Relaxed structures: Pbam Y4C5(110) on P-1 Ca2V2O7(101)

2 cells of Y4C5(110) on 2 of Ca2V2O7(101), with [001] along [10-1]; the film is strained by +2.7% and −2.6% in the plane and −0.1% along its normal. The learned potential PET-MAD placed the film on the substrate, for up to three pairs of terminations. DFT then relaxed up to 6 Å on each side of the interface, with the rest of the substrate held and the rest of the film rigid, and the same atoms of each slab alone.

The interface (40 C, 32 Ca, 112 O, 32 V and 32 Y atoms), relaxed in r2SCAN+rVV10:
248
Lattice="-0.3245 7.2178 0 -13.8305 0 0 0 0 50.4" pbc="T T F"
O -10.102 1.116 7.586
O -3.187 1.116 7.586
Ca -7.981 1.218 8.35
Ca -1.065 1.218 8.35
O -12.702 1.813 8.608
O -5.786 1.813 8.608
V -11.27 0.858 8.758
V -4.355 0.858 8.758
O -11.912 6.483 9.008
O -4.997 6.483 9.008
O -8.282 6.729 9.711
O -1.367 6.729 9.711
O -8.296 2.959 9.781
O -1.38 2.959 9.781
O -10.453 1.235 10.372
O -3.538 1.235 10.372
Ca -13.039 3.172 10.591
Ca -6.124 3.172 10.591
O -10.771 3.957 10.634
O -3.856 3.957 10.634
V -9.628 2.744 10.815
V -2.713 2.744 10.815
V -7.591 6.677 11.227
V -0.676 6.677 11.227
Ca -11.108 6.163 11.315
Ca -4.193 6.163 11.315
O -13.426 5.375 11.367
O -6.511 5.375 11.367
O -13.337 0.954 11.604
O -6.422 0.954 11.604
O -8.902 6.436 12.331
O -1.986 6.436 12.331
O -9.068 2.652 12.399
O -2.152 2.652 12.399
O -12.883 3.08 12.896
O -5.968 3.08 12.896
O -11.234 0.37 13.103
O -4.319 0.37 13.103
O -10.873 4.828 13.412
O -3.958 4.828 13.412
V -12.556 1.339 13.451
V -5.641 1.339 13.451
Ca -8.526 4.503 13.684
Ca -1.61 4.503 13.684
Ca -9.165 0.888 14.022
Ca -2.25 0.888 14.022
O -13.753 0.565 14.291
O -6.838 0.565 14.291
V -12.049 4.042 14.258
V -5.134 4.042 14.258
O -13.382 5.014 14.584
O -6.467 5.014 14.584
O -11.717 2.294 14.809
O -4.801 2.294 14.809
O -8.654 2.798 15.339
O -1.739 2.798 15.339
O -9.137 6.179 15.425
O -2.222 6.179 15.425
O -11.262 4.405 16.086
O -4.347 4.405 16.086
Ca -13.857 6.465 16.307
Ca -6.942 6.465 16.307
O -11.543 7.167 16.359
O -4.628 7.167 16.359
V -10.448 5.882 16.517
V -3.533 5.882 16.517
V -8.049 2.761 16.931
V -1.134 2.761 16.931
O -13.869 1.477 17.089
O -6.953 1.477 17.089
Ca -11.555 2.178 17.141
Ca -4.64 2.178 17.141
O -7.235 4.239 17.362
O -0.32 4.239 17.362
O -9.36 2.465 18.023
O -2.445 2.465 18.023
O -9.842 5.846 18.109
O -2.927 5.846 18.109
O -13.695 6.349 18.639
O -6.78 6.349 18.639
O -12.03 3.63 18.864
O -5.114 3.63 18.864
O -11.334 0.86 19.157
O -4.419 0.86 19.157
V -13.363 4.602 19.19
V -6.448 4.602 19.19
Ca -9.007 0.537 19.426
Ca -2.091 0.537 19.426
Ca -9.971 4.141 19.764
Ca -3.056 4.141 19.764
V -12.53 0.076 20.001
V -5.615 0.076 20.001
O -7.644 3.818 20.033
O -0.728 3.818 20.033
O -13.863 1.048 20.327
O -6.948 1.048 20.327
O -12.522 5.546 20.551
O -5.607 5.546 20.551
O -9.46 6.051 21.081
O -2.545 6.051 21.081
O -9.618 2.213 21.168
O -2.703 2.213 21.168
O -11.743 0.44 21.829
O -4.828 0.44 21.829
Ca -7.423 2.5 22.049
Ca -0.508 2.5 22.049
O -12.024 3.201 22.102
O -5.109 3.201 22.102
V -10.929 1.917 22.26
V -4.014 1.917 22.26
V -8.854 6.014 22.673
V -1.939 6.014 22.673
O -7.759 4.729 22.831
O -0.844 4.729 22.831
Ca -12.361 5.431 22.884
Ca -5.445 5.431 22.884
O -7.716 0.273 23.104
O -0.801 0.273 23.104
O -10.165 5.717 23.766
O -3.25 5.717 23.766
O -10.324 1.88 23.852
O -3.408 1.88 23.852
O -7.261 2.384 24.382
O -0.346 2.384 24.382
O -12.835 6.882 24.606
O -5.92 6.882 24.606
V -13.844 0.637 24.932
V -6.929 0.637 24.932
O -12.14 4.113 24.9
O -5.225 4.113 24.9
Ca -9.812 3.79 25.169
Ca -2.897 3.79 25.169
Ca -10.437 0.147 25.434
Ca -3.509 0.201 25.436
V -13.342 3.334 25.742
V -6.411 3.334 25.747
O -8.444 7.076 25.797
O -1.516 7.079 25.803
O -0.856 4.279 26.147
O -7.77 4.261 26.177
O -12.991 1.595 26.295
O -6.036 1.575 26.262
O -9.934 2.027 26.756
O -2.841 2.082 26.837
O -3.567 5.536 26.799
O -10.513 5.588 27.034
O -5.53 3.651 27.522
O -12.546 3.694 27.63
Ca -1.441 5.743 27.801
Ca -8.281 5.845 27.794
V -4.761 5.141 27.99
V -11.822 5.204 28.117
O -13.019 6.42 28.094
O -5.959 6.363 28.089
V -9.374 1.966 28.339
V -2.323 1.991 28.448
O -8.118 0.851 28.547
Ca -5.813 1.425 28.519
Ca -12.842 1.498 28.566
O -1.23 0.713 28.664
O -8.815 3.586 28.902
O -1.431 3.458 29.095
O -10.687 1.603 29.383
O -3.689 1.701 29.394
O -3.872 4.972 29.396
O -11.267 5.054 29.691
O -6.235 3.078 30.106
V -7.715 3.844 30.336
O -7.858 5.468 30.711
V -0.768 3.659 30.807
Ca -10.786 3.276 30.903
Ca -4.164 3.307 30.94
O -13.098 2.678 30.963
O -8.617 3.063 31.661
O -1.962 2.982 31.946
O -0.342 5.015 31.978
C -5.757 1.395 32.63
C -4.494 1.383 32.693
C -5.803 4.924 32.722
C -4.537 5 32.743
Y -8.302 4.942 33.112
Y -13.136 6.673 33.088
Y -8.184 1.431 33.167
Y -13.051 3.218 33.255
C -10.803 4.905 33.543
C -10.654 1.37 33.551
Y -2.209 4.875 33.641
Y -2.204 1.412 33.675
C -11.771 1.357 34.242
C -11.905 4.994 34.3
Y -5.616 6.788 34.378
Y -5.465 3.162 34.465
C -1.05 6.773 34.724
C -7.968 6.777 34.812
C -7.836 3.165 34.857
C -0.884 3.168 34.921
Y -10.401 6.736 35.341
Y -10.273 3.144 35.395
C -3.905 4.942 35.443
C -3.777 1.34 35.456
Y -13.456 1.361 35.999
Y -13.587 5.027 36.058
C -4.855 1.343 36.249
C -4.979 4.981 36.23
Y -7.44 1.364 36.516
Y -7.589 4.988 36.505
Y -2.645 3.156 36.601
Y -2.806 6.765 36.559
C -9.809 1.324 37.013
C -9.944 4.958 37.03
C -11.089 1.299 37.358
C -11.229 4.923 37.355
C -1.137 1.375 38.115
C -1.3 4.984 38.115
C -2.435 1.35 38.428
C -2.597 4.958 38.428
Y -4.804 1.306 38.932
Y -9.736 3.137 38.87
Y -4.967 4.915 38.932
Y -9.899 6.746 38.87
C -7.405 1.323 39.23
C -7.567 4.932 39.23
Y -12.607 1.306 39.455
Y -12.769 4.915 39.455
C -8.443 1.343 40.066
Y -2.1 3.158 40.077
C -8.605 4.952 40.066
Y -2.262 6.767 40.077
C -11.485 3.127 40.717
C -4.543 3.124 40.653
C -11.647 6.736 40.717
C -4.705 6.733 40.653
Y -6.967 3.117 41.136
Y -7.129 6.726 41.136
C -0.462 1.319 41.171
C -0.625 4.928 41.171
Y -10.075 1.345 41.801
C -1.623 1.353 41.835
Y -10.237 4.954 41.801
C -1.786 4.962 41.835
Y -4.052 1.343 42.2
Y -4.214 4.952 42.2
Y -13.284 3.136 42.307
Y -13.446 6.745 42.307
C -7.76 1.284 42.792
C -6.494 1.311 42.84
C -7.922 4.893 42.792
C -6.657 4.92 42.84

The strained slab of Pbam Y4C5(110) alone (40 C and 32 Y atoms), relaxed in r2SCAN+rVV10:
72
Lattice="-0.3245 7.2178 0 -13.8305 0 0 0 0 24" pbc="T T F"
C -5.77 1.377 6.854
C -4.506 1.397 6.904
C -5.932 4.986 6.854
C -4.669 5.006 6.904
Y -8.176 1.345 7.538
Y -13.006 3.167 7.458
Y -8.338 4.954 7.538
Y -13.168 6.776 7.458
C -10.598 1.344 7.891
C -10.76 4.953 7.891
Y -2.202 1.332 7.956
Y -2.365 4.941 7.956
C -11.77 1.376 8.517
C -11.932 4.984 8.517
Y -5.455 3.18 8.614
Y -5.617 6.789 8.614
C -0.923 3.163 9.016
C -1.086 6.772 9.016
C -7.839 3.172 9.075
C -8.002 6.781 9.075
Y -10.297 3.139 9.648
Y -10.459 6.748 9.648
C -3.807 1.34 9.695
C -3.969 4.949 9.695
Y -13.473 1.385 10.283
Y -13.635 4.994 10.283
C -4.868 1.356 10.511
C -5.03 4.965 10.511
Y -7.438 1.38 10.806
Y -2.694 3.156 10.845
Y -7.6 4.989 10.806
Y -2.856 6.765 10.845
C -9.819 1.342 11.304
C -9.982 4.951 11.304
C -11.113 1.31 11.598
C -11.275 4.919 11.598
C -1.167 1.379 12.371
C -1.329 4.988 12.371
C -2.464 1.354 12.684
C -2.626 4.963 12.684
Y -9.766 3.141 13.127
Y -9.928 6.75 13.127
Y -4.834 1.31 13.188
Y -4.996 4.919 13.188
C -7.434 1.327 13.487
C -7.597 4.936 13.487
Y -12.636 1.31 13.711
Y -12.798 4.919 13.711
C -8.472 1.348 14.322
Y -2.129 3.163 14.333
C -8.634 4.957 14.322
Y -2.291 6.772 14.333
C -4.572 3.129 14.909
C -4.734 6.738 14.909
C -11.514 3.131 14.973
C -11.676 6.74 14.973
C -0.492 1.324 15.428
Y -6.996 3.122 15.392
C -0.654 4.933 15.428
Y -7.158 6.731 15.392
Y -10.104 1.349 16.057
C -1.653 1.357 16.091
Y -10.266 4.958 16.057
C -1.815 4.966 16.091
Y -4.081 1.348 16.456
Y -4.243 4.957 16.456
Y -13.313 3.14 16.564
Y -13.476 6.749 16.564
C -7.789 1.289 17.048
C -7.952 4.898 17.048
C -6.524 1.316 17.096
C -6.686 4.925 17.096
